Relaxed structures from a DFT study of the reaction Mg-O + H2O → Mg-OH + H-O of one molecule with one Mg-O bond in amorphous MgAl2O4

They can include metastable forms, forms that only their symmetry keeps from distorting, and reference structures, such as a clean host or a free molecule. Many lattices were held, and may come from another functional. Learned potentials proposed many of the starting structures, and made any amorphous part.

A cell of the film with the gas or its products, at a minimum along the reaction's path (30 Al, 2 H, 15 Mg and 61 O atoms), relaxed in r2SCAN+rVV10:
108
Lattice="10.5598 -0.0863 -0.0807 -0.0863 10.4013 -0.0627 -0.0807 -0.0627 10.5396" pbc="T T T"
O 8.964 1.193 -0.017
O 5.785 5.813 -0.016
H 1.654 0.821 0.375
O 10.341 3.395 0.426
O 1.774 8.55 0.39
Mg 3.332 9.689 0.465
Al 8.815 4.182 0.943
O 0.425 6.076 1.015
O 7.369 3.178 1.076
O 2.302 0.858 1.209
O 2.721 3.43 1.248
Al 1.769 7.134 1.34
O 6.063 8.616 1.407
O 10.071 9.607 1.426
Al 9.478 0.822 1.6
O 3.307 6.308 1.595
Mg 5.335 6.747 1.649
Al 0.974 3.149 1.702
H 1.709 0.568 1.934
O 5.511 1.282 2.415
O 3.777 9.581 2.425
O 0.232 1.784 2.525
Al 6.949 2.286 2.521
O 9.116 4.821 2.545
Al 5.515 9.913 2.469
Al 3.08 4.878 2.641
Mg 3.829 2.224 2.675
O 8.144 0.916 2.792
Al 0.076 5.74 2.796
O 4.588 4.042 2.969
O 1.292 4.351 2.955
O 1.06 7.382 3.017
Mg 10.43 8.897 3.202
O 6.021 6.407 3.423
O 7.031 3.392 3.908
O 6.347 9.482 3.939
Al 5.841 4.716 4.009
O 8.629 8.441 3.983
Al 3.085 9.507 4.032
O 1.389 9.959 4.196
Al 8.038 10.213 4.189
Mg 8.825 4.321 4.434
O 2.831 5.453 4.396
Al 7.099 7.505 4.38
Mg 0.638 1.459 4.486
O 2.591 2.432 4.454
Al 1.786 6.885 4.619
O 0.155 5.75 4.659
O 3.244 7.939 4.714
Al 1.611 4.109 4.958
O 4.214 0.172 5.101
O 9.677 0.284 5.077
O 7.961 6.062 5.142
O 0.012 3.219 5.307
Mg 4.517 6.836 5.688
O 5.524 5.031 5.754
O 6.108 7.986 5.834
Al 5.684 9.747 5.767
O 7.283 0.454 5.865
Al 3.355 1.569 5.877
Mg 9.616 6.959 5.861
O 1.05 7.534 6.094
Mg 0.837 9.573 6.179
O 8.129 3.739 6.389
Mg 6.716 2.307 6.584
O 2.338 4.212 6.611
O 1.928 0.948 6.748
Al 7.246 5.334 6.674
Al 8.901 0.067 6.782
Al 9.738 3.099 6.808
O 9.525 8.782 6.763
O 4.645 2.261 6.918
Mg 4.346 4.211 7.238
O 9.587 1.519 7.541
O 5.065 9.993 7.457
O 3.676 7.209 7.555
Al 1.869 7.375 7.627
O 8.356 6.442 7.679
O 1.998 9.119 7.933
O 10.449 3.934 8.158
Al 1.64 4.372 8.218
O 6.232 4.941 8.171
Al 3.808 9.023 8.237
O 8.025 9.91 8.244
Al 8.557 8.198 8.269
Al 1.962 0.697 8.52
O 6.781 2 8.535
O 1.285 6.125 8.637
Al 5.112 1.123 8.799
O 3.312 4.596 9.044
O 1.864 2.518 9.093
O 3.528 0.272 9.261
O 7.089 7.794 9.34
Al 7.639 0.739 9.415
Mg 10.314 2.134 9.37
Al 7.08 6.04 9.351
Mg 4.139 6.311 9.429
O 9.836 7.934 9.457
Mg 10.134 5.916 9.556
O 0.725 0.338 9.764
O 4.319 8.3 9.826
Mg 6.286 3.607 9.926
O 4.718 2.472 9.958
O 6.121 0.093 10.069
Al 3.183 3.179 10.094
O 8.365 5.142 10.127
Al 5.995 8.772 10.23
Al 0.136 9.191 10.459

A cell of the film after the reaction (30 Al, 2 H, 15 Mg and 61 O atoms), relaxed in r2SCAN+rVV10:
108
Lattice="10.5598 -0.0863 -0.0807 -0.0863 10.4013 -0.0627 -0.0807 -0.0627 10.5396" pbc="T T T"
O 8.996 1.18 -0.029
O 5.798 5.806 -0.008
Al 0.174 9.2 0.001
H 1.322 0.795 0.064
O 10.419 3.367 0.456
O 1.77 8.627 0.462
Mg 3.282 9.846 0.5
Al 8.871 4.137 0.96
O 0.471 6.103 0.994
O 7.409 3.139 1.086
O 2.779 3.558 1.174
O 2.252 1.165 1.436
Al 1.808 7.165 1.357
O 6.088 8.616 1.42
O 10.019 9.61 1.456
Al 9.415 0.828 1.632
O 3.342 6.339 1.587
Al 1.09 2.956 1.689
Mg 5.36 6.751 1.662
H 1.742 0.595 2.045
O 5.487 1.275 2.397
O 3.77 9.594 2.414
Al 6.921 2.276 2.531
O 9.134 4.839 2.54
Al 5.518 9.908 2.476
O 0.068 1.823 2.606
Mg 3.787 2.189 2.634
Al 3.1 4.856 2.574
O 8.067 0.864 2.799
Al 0.135 5.679 2.763
O 1.321 4.266 2.923
O 4.599 4.008 2.958
O 1.068 7.376 3.017
Mg 10.422 8.879 3.215
O 6.036 6.386 3.439
O 7.033 3.378 3.919
Al 5.825 4.694 4.011
O 8.623 8.426 4.001
Al 3.084 9.508 4.025
O 6.323 9.464 3.96
O 1.385 9.959 4.182
Al 8.02 10.189 4.205
O 2.856 5.448 4.341
O 2.584 2.424 4.445
Mg 8.836 4.299 4.418
Al 7.111 7.476 4.404
Mg 0.615 1.462 4.485
O 0.224 5.707 4.648
Al 1.814 6.872 4.6
O 3.264 7.94 4.709
Al 1.609 4.114 4.909
O 4.211 0.163 5.106
O 9.672 0.26 5.094
O 7.993 6.044 5.165
O 0.008 3.21 5.306
Mg 4.526 6.832 5.689
Al 3.357 1.574 5.849
O 5.534 5.02 5.761
Al 5.676 9.729 5.775
O 7.281 0.438 5.88
Mg 9.645 6.943 5.86
O 6.124 7.968 5.86
O 1.061 7.559 6.061
Mg 0.813 9.59 6.145
O 8.135 3.715 6.398
Mg 6.711 2.3 6.568
O 2.338 4.234 6.573
O 1.925 0.954 6.719
Al 7.261 5.314 6.688
Al 8.9 0.053 6.795
Al 9.748 3.077 6.796
O 9.523 8.762 6.779
O 4.644 2.254 6.907
Mg 4.351 4.204 7.229
O 5.055 9.992 7.467
O 9.636 1.494 7.554
O 3.665 7.244 7.565
Al 1.862 7.414 7.605
O 8.361 6.423 7.713
O 1.974 9.156 7.948
O 10.455 3.935 8.143
Al 1.634 4.426 8.167
O 6.244 4.93 8.181
Al 8.544 8.186 8.275
Al 3.8 9.033 8.266
O 8.033 9.902 8.258
Al 1.99 0.72 8.475
O 6.804 1.989 8.523
O 1.248 6.159 8.589
Al 5.125 1.13 8.782
O 3.292 4.624 8.994
O 1.859 2.49 9.089
O 3.523 0.296 9.269
Al 7.644 0.733 9.424
Mg 10.293 2.228 9.355
Al 7.098 6.028 9.361
Mg 4.146 6.323 9.447
O 7.075 7.789 9.35
O 9.823 7.936 9.474
Mg 10.136 5.912 9.564
O 0.76 0.32 9.822
O 4.727 2.502 9.902
Mg 6.316 3.607 9.94
O 4.294 8.325 9.858
Al 3.19 3.211 10.048
O 6.12 0.099 10.071
O 8.38 5.096 10.137
Al 5.979 8.776 10.244

A cell of the film after the gas was taken out (30 Al, 15 Mg and 60 O atoms), relaxed in r2SCAN+rVV10:
105
Lattice="10.5598 -0.0863 -0.0807 -0.0863 10.4013 -0.0627 -0.0807 -0.0627 10.5396" pbc="T T T"
O 8.951 1.204 -0.009
O 5.808 5.833 -0.001
O 10.413 3.369 0.437
O 1.779 8.608 0.448
Mg 3.309 9.737 0.396
Al 8.886 4.165 0.924
O 0.451 6.083 0.985
O 7.408 3.212 1.061
O 2.706 2.711 1.189
Al 1.769 7.154 1.333
O 5.85 8.681 1.411
O 9.996 9.557 1.406
Al 9.504 0.801 1.593
Mg 5.348 6.76 1.643
Al 1.044 3.015 1.698
O 3.322 6.357 1.665
O 5.548 1.385 2.413
O 3.619 9.982 2.367
O 0.252 1.726 2.547
Al 7.009 2.316 2.499
O 9.2 4.765 2.548
Al 5.428 10.035 2.455
O 8.159 0.932 2.775
Mg 3.83 2.205 2.801
O 1.48 4.356 2.806
Al 3.155 5.046 2.839
Al 0.16 5.678 2.756
O 4.568 4.067 2.981
O 1.032 7.365 3.013
Mg 10.393 8.903 3.182
O 6.04 6.394 3.41
O 7.065 3.41 3.896
O 6.275 9.555 3.902
Al 5.873 4.708 4.006
O 8.574 8.471 3.956
Al 3.009 9.604 3.992
Al 7.994 10.239 4.17
O 1.312 9.927 4.259
Mg 8.86 4.304 4.44
Al 7.11 7.492 4.379
Mg 0.611 1.444 4.5
O 2.573 2.476 4.525
O 2.866 5.515 4.528
O 0.275 5.651 4.643
Al 1.782 6.939 4.611
O 3.256 7.995 4.58
O 4.17 0.215 5.084
O 9.62 0.309 5.078
Al 1.599 4.129 5.056
O 7.998 6.067 5.143
O 0.008 3.209 5.344
Mg 4.486 6.835 5.629
O 5.542 5.025 5.747
Al 5.648 9.761 5.719
O 6.08 7.993 5.783
O 7.246 0.456 5.857
Al 3.327 1.584 5.924
Mg 9.622 6.947 5.921
O 1.047 7.522 6.093
Mg 0.821 9.565 6.216
O 8.124 3.756 6.398
Mg 6.727 2.307 6.565
O 2.361 4.213 6.68
Al 7.235 5.343 6.676
Al 8.877 0.068 6.77
O 1.914 0.916 6.762
Al 9.722 3.099 6.845
O 9.521 8.78 6.761
O 4.649 2.253 6.938
Mg 4.354 4.206 7.283
O 5.04 9.991 7.42
O 9.555 1.517 7.55
O 3.685 7.175 7.504
Al 1.884 7.344 7.621
O 8.328 6.464 7.69
O 2.018 9.083 7.929
O 10.435 3.951 8.18
O 6.211 4.98 8.183
Al 3.808 9.006 8.201
O 8.007 9.901 8.23
Al 1.641 4.337 8.285
Al 8.572 8.214 8.298
Al 1.931 0.68 8.54
O 6.814 1.996 8.5
O 1.303 6.114 8.643
Al 5.129 1.129 8.739
O 1.851 2.502 9.01
O 3.272 4.557 9.181
O 3.522 0.292 9.264
Al 7.648 0.74 9.403
Mg 10.338 2.074 9.391
Al 7.105 6.057 9.37
Mg 4.171 6.272 9.403
O 7.125 7.812 9.422
O 9.874 7.93 9.448
Mg 10.156 5.922 9.55
O 0.675 0.307 9.701
O 4.302 8.283 9.776
O 4.769 2.484 9.867
Mg 6.318 3.61 9.919
O 6.116 0.096 10.037
Al 3.174 3.01 10.086
O 8.395 5.141 10.124
Al 5.959 8.785 10.228
Al 0.138 9.224 10.46

A cell of the film after the reaction (30 Al, 2 H, 15 Mg and 61 O atoms), relaxed in r2SCAN+rVV10:
108
Lattice="10.2582 -0.2571 -0.1185 -0.2601 10.8753 0.1505 -0.1192 0.1544 10.2753" pbc="T T T"
O 8.064 1.484 0.144
O 5.184 2.986 0.305
O 7.613 4.383 0.263
Al 5.815 4.608 0.415
Al 7.142 0.022 0.451
Mg 0.52 7.203 0.52
O 0.918 1.326 0.594
O 2.561 6.952 0.665
Mg 0.861 3.299 1.131
O 5.531 8.255 1.138
Al 3.763 10.649 1.147
Al 7.995 2.878 1.211
Mg 9.627 10.148 1.164
O 5.639 0.366 1.32
O 3.231 1.299 1.32
O 2.571 4.361 1.278
Al 5.163 2.06 1.74
O 0.186 8.724 1.723
O 7.748 9.918 1.749
O 3.048 9.257 1.802
O 5.446 5.416 1.891
O 9.484 3.202 2.03
O 9.993 5.943 1.987
Mg 3.767 7.458 2.182
Al 1.73 1.125 2.418
O 6.751 2.633 2.402
Al 6.695 8.715 2.405
O 7.696 7.273 2.671
Al 9.471 7.482 2.676
O 0.204 0.309 2.838
Al 3.061 3.823 2.875
Al 9.578 4.633 3.032
O 1.622 2.792 3.064
Al 6.666 5.819 3.059
O 4.265 2.544 3.18
Mg 1.702 9.128 3.286
O 7.877 4.661 3.587
O 2.614 0.161 3.716
O 2.666 7.433 3.872
Al 9.527 0.361 4.125
Al 7.289 2.904 4.15
O 6.152 9.125 4.057
O 7.92 1.179 4.186
Al 3.864 1.206 4.3
O 5.611 6.46 4.263
O -0.104 8.166 4.343
O 3.193 4.601 4.501
O 0.311 5.027 4.592
O 5.341 0.525 4.891
Mg 1.356 3.298 5.02
O 8.469 9.865 5.01
Al 6.765 10.598 4.972
O 5.875 3.307 5.1
Mg 3.823 6.437 5.07
Mg 1.154 6.851 5.055
Al 6.231 7.771 5.245
O 0.262 1.57 5.369
O 3.11 2.183 5.616
Al 4.249 3.608 5.582
O 8.341 3.245 5.671
Al 9.347 8.496 5.796
O 7.755 7.354 5.942
Mg 9.337 4.922 6.039
Mg 1.87 0.432 6.33
Al 9.431 2.092 6.402
O 4.87 7.648 6.356
Al 5.098 0.175 6.64
O 0.503 9.704 6.578
Mg 6.754 3.935 6.741
O -0.212 6.95 6.74
O 2.362 7.199 6.76
O 3.341 10.159 6.763
O 6.441 10.266 6.77
O 0.43 3.64 6.941
O 4.656 4.587 6.997
Al 3.516 8.486 7.142
O 8.654 1.06 7.545
O 8.031 5.188 7.599
O 8.71 8.825 7.64
O 4.909 1.541 7.679
Al 8.208 7.051 7.781
H 5.813 1.931 7.914
Mg 5.036 6.345 7.941
Al 1.013 7.049 7.997
Al 7.721 10.286 8.116
O 1.161 0.722 8.261
Al 0.08 9.92 8.346
O 6.591 3.096 8.427
Al 1.164 3.924 8.484
Mg 4.452 3.289 8.683
O 1.712 5.57 8.829
O 6.661 7.245 8.759
O 4.141 8.222 8.811
O 2.489 2.94 9.049
O 1.058 8.525 9.014
H 7.07 2.561 9.076
Al 8.684 4.85 9.238
O 9.466 6.438 9.203
Mg 9.626 1.359 9.269
O 9.962 3.532 9.44
O 6.432 10.091 9.416
O 9.116 10.272 9.512
Al 2.204 1.256 9.649
O 4.483 5.392 9.556
Al 5.723 8.451 9.644
O 3.06 10.745 9.78
Mg 2.682 8.839 10.052
Al 2.868 5.599 10.236

A cell of the film with the gas or its products, at a minimum along the reaction's path (30 Al, 2 H, 15 Mg and 61 O atoms), relaxed in r2SCAN+rVV10:
108
Lattice="10.5598 -0.0863 -0.0807 -0.0863 10.4013 -0.0627 -0.0807 -0.0627 10.5396" pbc="T T T"
O 5.749 5.786 -0.017
Al 0.193 9.253 -0.047
O 8.919 1.188 0.093
Mg 3.251 9.716 0.395
O 10.272 3.382 0.462
O 1.743 8.573 0.484
Al 8.765 4.188 0.985
O 7.32 3.18 1.149
O 2.648 3.514 1.139
O 0.408 6.054 1.058
Al 1.758 7.113 1.369
O 6.066 8.548 1.454
O 10.024 9.535 1.469
Al 9.578 0.784 1.641
O 2.855 0.95 1.633
O 3.295 6.279 1.589
Al 0.961 3.2 1.686
Mg 5.327 6.677 1.679
Mg 4.327 2.397 1.752
H 1.902 1.078 1.929
H 3.271 0.228 2.291
O 5.687 1.191 2.406
O 0.46 1.686 2.438
Al 5.583 9.842 2.531
Al 7.085 2.236 2.615
Al 3.063 4.831 2.648
O 9.105 4.8 2.59
O 3.829 9.492 2.557
O 4.637 4.055 2.829
Al 0.07 5.724 2.836
O 8.333 0.953 2.928
O 1.276 4.32 2.987
O 1.093 7.349 3.055
Mg -0.066 8.945 3.299
O 6.041 6.395 3.455
O 7.038 3.378 3.959
Al 5.828 4.686 3.995
O 6.446 9.46 3.992
O 8.709 8.416 4.095
Al 3.105 9.463 4.179
O 1.413 9.923 4.267
Al 8.132 10.202 4.296
O 2.844 5.412 4.382
Al 7.113 7.506 4.417
Mg 8.831 4.328 4.494
Mg 0.704 1.458 4.555
O 2.504 2.474 4.706
O 0.137 5.762 4.681
Al 1.779 6.83 4.674
O 3.236 7.885 4.814
Al 1.623 4.07 5.014
O 4.243 0.138 5.209
O 9.744 0.285 5.218
O 7.957 6.061 5.19
O -0.034 3.237 5.356
O 5.502 4.996 5.746
Mg 4.535 6.81 5.739
Mg 9.593 7.013 5.849
O 7.307 0.454 5.947
O 6.111 7.974 5.876
Al 5.721 9.738 5.851
Al 3.337 1.535 5.966
O 1.03 7.506 6.153
Mg 0.797 9.558 6.231
O 8.095 3.74 6.444
O 2.298 4.391 6.649
Mg 6.717 2.307 6.705
Al 7.222 5.327 6.7
O 1.906 0.882 6.816
Al 8.912 0.088 6.901
Al 9.714 3.141 6.869
O 9.494 8.781 6.854
O 4.591 2.235 7.087
Mg 4.315 4.236 7.227
O 5.096 9.975 7.54
O 9.518 1.585 7.633
O 3.693 7.191 7.599
O 8.284 6.441 7.744
Al 1.879 7.349 7.671
O 2.011 9.08 8
O 10.416 4.039 8.188
Al 1.605 4.432 8.243
O 6.197 4.912 8.178
Al 8.531 8.198 8.344
Al 3.811 8.997 8.257
O 8.02 9.932 8.353
Al 1.897 0.658 8.581
O 6.712 2.018 8.67
O 1.349 6.158 8.789
Al 5.075 1.123 8.86
O 3.339 4.56 9.007
O 1.79 2.522 9.06
O 3.497 0.306 9.285
Al 7.053 6.041 9.336
Mg 10.289 2.071 9.443
O 7.04 7.797 9.378
Al 7.591 0.74 9.532
Mg 4.054 6.302 9.504
O 9.809 7.899 9.521
Mg 10.109 5.89 9.594
O 0.631 0.295 9.74
O 4.272 8.307 9.877
Al 3.1 3.177 10.015
Mg 6.243 3.653 9.984
O 6.06 0.083 10.15
O 4.653 2.452 10.237
O 8.309 5.133 10.164
Al 5.952 8.754 10.286

A cell of the film after the reaction (30 Al, 2 H, 15 Mg and 61 O atoms), relaxed in r2SCAN+rVV10:
108
Lattice="10.5598 -0.0863 -0.0807 -0.0863 10.4013 -0.0627 -0.0807 -0.0627 10.5396" pbc="T T T"
O 5.84 5.706 0.039
O 8.918 1.169 0.074
O 10.45 3.252 0.52
O 1.75 8.604 0.462
Mg 3.189 9.86 0.519
Al 8.909 4.051 0.977
O 0.527 5.997 1.009
O 2.761 3.706 1.071
O 7.395 3.126 1.158
Al 1.813 7.136 1.34
O 6.088 8.557 1.444
O 10.019 9.55 1.447
O 2.468 1.327 1.543
Al 9.504 0.777 1.668
Mg 4.258 2.339 1.677
Al 1.192 2.847 1.697
O 3.347 6.345 1.684
Mg 5.333 6.718 1.653
H 2.083 0.729 2.207
O 5.636 1.206 2.369
O 3.779 9.589 2.417
Al 5.53 9.854 2.49
Al 7.055 2.197 2.604
Al 3.067 4.835 2.592
O 9.16 4.77 2.559
O 0.178 1.729 2.656
Al 0.164 5.602 2.754
O 8.198 0.839 2.905
O 4.506 3.86 3.012
O 1.36 4.151 2.987
O 1.048 7.333 3.012
Mg 10.45 8.849 3.188
O 6.011 6.315 3.441
O 7.035 3.348 3.942
Al 5.795 4.617 4.004
O 6.355 9.413 3.977
Al 3.093 9.53 4.028
H 3.327 2.775 4.1
O 8.659 8.376 4.067
O 1.393 9.961 4.22
Al 8.057 10.138 4.278
Mg 8.808 4.292 4.447
O 2.847 5.449 4.361
Al 7.095 7.442 4.395
Mg 0.559 1.429 4.559
O 0.225 5.658 4.649
Al 1.827 6.898 4.583
O 2.635 2.464 4.727
O 3.267 7.952 4.69
Al 1.468 4.222 4.981
O 4.233 0.136 5.157
O 9.682 0.213 5.208
O 7.974 6.025 5.185
O -0.044 3.188 5.377
Mg 4.502 6.789 5.632
O 5.49 4.959 5.74
Mg 9.608 6.98 5.849
Al 5.682 9.674 5.816
O 7.266 0.393 5.934
O 6.106 7.91 5.862
Al 3.388 1.429 6.051
O 1.045 7.524 6.056
Mg 0.798 9.549 6.207
O 8.063 3.721 6.455
O 2.257 4.329 6.586
Mg 6.726 2.249 6.702
Al 7.208 5.328 6.704
O 1.886 0.899 6.795
Al 8.878 0.021 6.885
Al 9.672 3.092 6.877
O 9.504 8.732 6.862
O 4.602 2.218 7.096
Mg 4.261 4.207 7.149
O 3.69 7.184 7.509
O 5.039 9.967 7.498
O 9.455 1.53 7.616
Al 1.885 7.34 7.595
O 8.323 6.396 7.758
O 2.011 9.071 7.945
O 10.415 3.924 8.205
Al 1.584 4.408 8.189
O 6.152 5.016 8.189
Al 3.793 8.979 8.276
O 7.983 9.873 8.334
Al 8.543 8.157 8.354
Al 1.909 0.666 8.579
O 1.249 6.133 8.621
O 6.717 2.007 8.664
Al 5.075 1.107 8.877
O 3.346 4.621 8.911
O 1.864 2.522 9.036
O 3.494 0.276 9.308
Mg 4.364 6.257 9.262
Mg 10.31 2.064 9.43
Al 7.153 5.986 9.385
O 7.059 7.741 9.407
Al 7.607 0.716 9.501
Mg 10.153 5.883 9.602
O 9.803 7.879 9.551
O 0.603 0.28 9.665
O 4.305 8.246 9.839
Al 3.144 3.275 9.97
Mg 6.301 3.612 10.033
O 6.066 0.068 10.121
O 4.657 2.455 10.199
O 8.401 5.007 10.151
Al 5.957 8.74 10.272
Al 0.107 9.204 10.479

A cell of the film after the gas was taken out (30 Al, 15 Mg and 60 O atoms), relaxed in r2SCAN+rVV10:
105
Lattice="10.5598 -0.0863 -0.0807 -0.0863 10.4013 -0.0627 -0.0807 -0.0627 10.5396" pbc="T T T"
Al 0.202 9.241 -0.05
O 5.796 5.782 0.026
O 8.921 1.197 0.099
O 10.381 3.334 0.512
O 1.754 8.563 0.481
Mg 3.297 9.655 0.451
Al 8.859 4.144 0.988
O 0.393 6.046 1.019
O 2.674 2.874 1.105
O 7.37 3.188 1.172
Al 1.75 7.086 1.333
O 9.987 9.514 1.435
O 5.933 8.589 1.473
O 3.291 6.271 1.65
Al 9.563 0.767 1.658
Mg 4.494 2.499 1.705
Mg 5.325 6.688 1.682
Al 1.051 3.005 1.752
O 5.732 1.268 2.419
O 3.705 9.84 2.384
Al 5.488 9.934 2.522
O 0.326 1.676 2.585
Al 7.154 2.249 2.637
O 9.169 4.754 2.61
Al 3.135 4.952 2.841
Al 0.139 5.663 2.797
O 8.304 0.908 2.931
O 4.652 4.101 2.852
O 1.437 4.331 2.87
O 1.053 7.333 3.023
Mg -0.099 8.952 3.259
O 6.046 6.402 3.458
O 7.078 3.389 3.979
Al 5.885 4.697 4.012
O 6.38 9.475 3.968
Al 3.039 9.621 4.013
O 8.679 8.43 4.099
O 1.332 9.931 4.259
Al 8.088 10.205 4.304
Al 7.095 7.524 4.423
Mg 8.857 4.319 4.52
O 2.889 5.505 4.507
Mg 0.648 1.479 4.574
Al 1.802 6.93 4.631
O 3.254 8.006 4.624
O 0.261 5.677 4.674
O 2.443 2.542 4.759
O 4.207 0.199 5.147
Al 1.556 4.136 5.105
O 9.69 0.304 5.247
O 7.971 6.071 5.197
O 10.476 3.167 5.342
Mg 4.475 6.826 5.627
O 5.507 5.006 5.745
Mg 9.598 7.033 5.841
Al 5.655 9.75 5.805
O 7.26 0.446 5.944
O 6.069 7.981 5.861
Al 3.308 1.562 5.965
O 1.044 7.542 6.118
Mg 0.775 9.577 6.201
O 8.053 3.761 6.495
Mg 6.687 2.303 6.682
O 2.287 4.418 6.708
Al 7.186 5.355 6.711
O 1.91 0.839 6.808
Al 8.885 0.087 6.903
Al 9.663 3.147 6.934
O 9.492 8.775 6.856
O 4.574 2.253 7.085
Mg 4.284 4.249 7.231
O 3.68 7.175 7.531
O 5.036 9.994 7.514
O 9.48 1.577 7.671
Al 1.868 7.34 7.657
O 8.26 6.445 7.768
O 2.024 9.067 8.026
O 10.392 4.037 8.244
O 6.134 4.992 8.2
Al 3.815 8.956 8.24
Al 1.595 4.405 8.299
O 8 9.911 8.344
Al 8.541 8.197 8.356
Al 1.902 0.611 8.574
O 6.734 2.007 8.639
O 1.331 6.155 8.765
Al 5.092 1.111 8.862
O 1.782 2.491 8.956
O 3.299 4.518 9.106
O 3.49 0.335 9.374
Al 7.089 6.045 9.372
Mg 4.177 6.239 9.411
Al 7.615 0.742 9.515
Mg 10.32 2.054 9.465
O 7.095 7.798 9.465
O 9.835 7.886 9.503
Mg 10.109 5.873 9.566
O 0.636 0.285 9.746
O 4.298 8.265 9.831
Al 3.104 3.01 9.976
Mg 6.33 3.649 9.97
O 6.079 0.077 10.132
O 8.328 5.058 10.148
O 4.742 2.472 10.193
Al 5.954 8.756 10.301

A cell of the film with the gas or its products, at a minimum along the reaction's path (30 Al, 2 H, 15 Mg and 61 O atoms), relaxed in r2SCAN+rVV10:
108
Lattice="10.4518 0.0204 -0.0402 0.0217 10.2673 0.183 -0.0397 0.1806 10.4863" pbc="T T T"
O 2.53 0.284 0.137
O 6.268 1.362 0.329
O 1.209 7.762 0.291
O 3.862 7.789 0.412
O 7.36 3.616 0.504
Al 6.605 5.244 0.519
Mg 9.942 6.421 0.493
H 7.216 1.525 0.652
O 8.667 8.051 0.65
Mg 4.463 9.579 0.652
Al 8.867 9.837 0.743
H 6.276 0.392 0.803
O 6.416 6.977 0.854
Al 1.127 9.486 0.906
Al 8.979 2.99 1.002
O 10.111 4.373 1.008
Mg 5.572 2.987 1.336
O 8.552 1.195 1.43
O 3.589 2.852 1.424
Al 2.519 7.374 1.431
Al 2.5 4.237 1.494
Al 2.904 1.253 1.637
O 6.34 9.574 1.768
O 3.097 5.843 2.085
O 10.216 9.343 2.134
O 5.871 4.803 2.163
O 4.202 0.291 2.251
Al 6.632 7.922 2.291
O 10.332 6.346 2.47
O 2.201 8.737 2.504
O 1.469 1.127 2.556
O 9.2 3.083 2.891
Al 10.267 4.61 2.857
Al 4.707 5.884 2.853
O 1.588 3.973 3.033
Al 9.692 7.841 3.001
Al 5.804 0.426 3.057
O 6.076 2.233 3.094
O 5.117 7.535 3.235
Al 8.577 1.418 3.366
O 7.992 7.711 3.367
Al 0.951 9.841 3.631
O 7.411 0.116 3.828
Mg 3.793 8.945 4.016
O 10.057 0.692 4.117
O 4.314 4.691 4.116
Mg 0.887 2.253 4.155
Al 5.77 3.618 4.167
Al 2.631 4.425 4.454
O 0.2 8.318 4.468
O 10.253 4.571 4.728
O 5.09 10.264 4.847
O 6.959 4.689 4.857
O 2.268 10.043 4.906
Mg 7.564 8.648 4.983
Mg 3.683 1.272 5.305
O 8.232 2.016 5.266
O 2.564 2.913 5.327
O 2.179 5.785 5.449
Mg 8.605 3.885 5.475
Mg 6.558 1.057 5.551
O 5.274 2.567 5.631
Al 9.553 0.972 5.89
O 0.442 2.017 6.115
Al 0.598 5.352 6.111
O 6.628 7.397 6.121
Al 10.306 8.27 6.132
O 3.81 8.252 6.213
O 8.963 9.425 6.232
Al 6.657 5.684 6.28
O 9.912 6.633 6.547
Al 2.512 9.376 6.532
Mg 3.641 6.381 6.619
Al 1.753 2.732 7.031
O 5.129 5.052 6.98
O 3.008 0.587 7.118
Mg 5.51 8.653 7.145
Al 5.117 3.293 7.226
O 8.046 4.975 7.256
O 1.152 8.604 7.306
O 6.619 10.297 7.422
O 1.07 4.331 7.465
O 9.256 0.89 7.681
O 3.559 2.95 8.036
Al 8.251 9.727 7.986
Al 8.919 6.36 8.117
O 6.376 2.621 8.259
O 8.449 8.046 8.401
O 3.222 6.577 8.534
O 1.401 1.955 8.678
Al 3.059 1.194 8.823
Al 6.268 0.942 8.898
Mg 1.423 7.333 8.89
O 5.809 7.948 8.946
Al 10.215 1.484 8.984
Mg 7.704 3.893 8.977
Mg 3.425 4.648 9.078
O 10.352 6.16 9.107
O 4.618 0.481 9.252
Mg 0.428 4.292 9.479
O 9.402 2.916 9.627
O 7.803 5.954 9.677
Al 4.57 6.973 9.676
O 7.655 10.165 9.724
Al 7.375 7.786 9.875
O 5.044 5.264 10.038
O 10.316 10.446 10.307
O 2.054 4.678 10.361
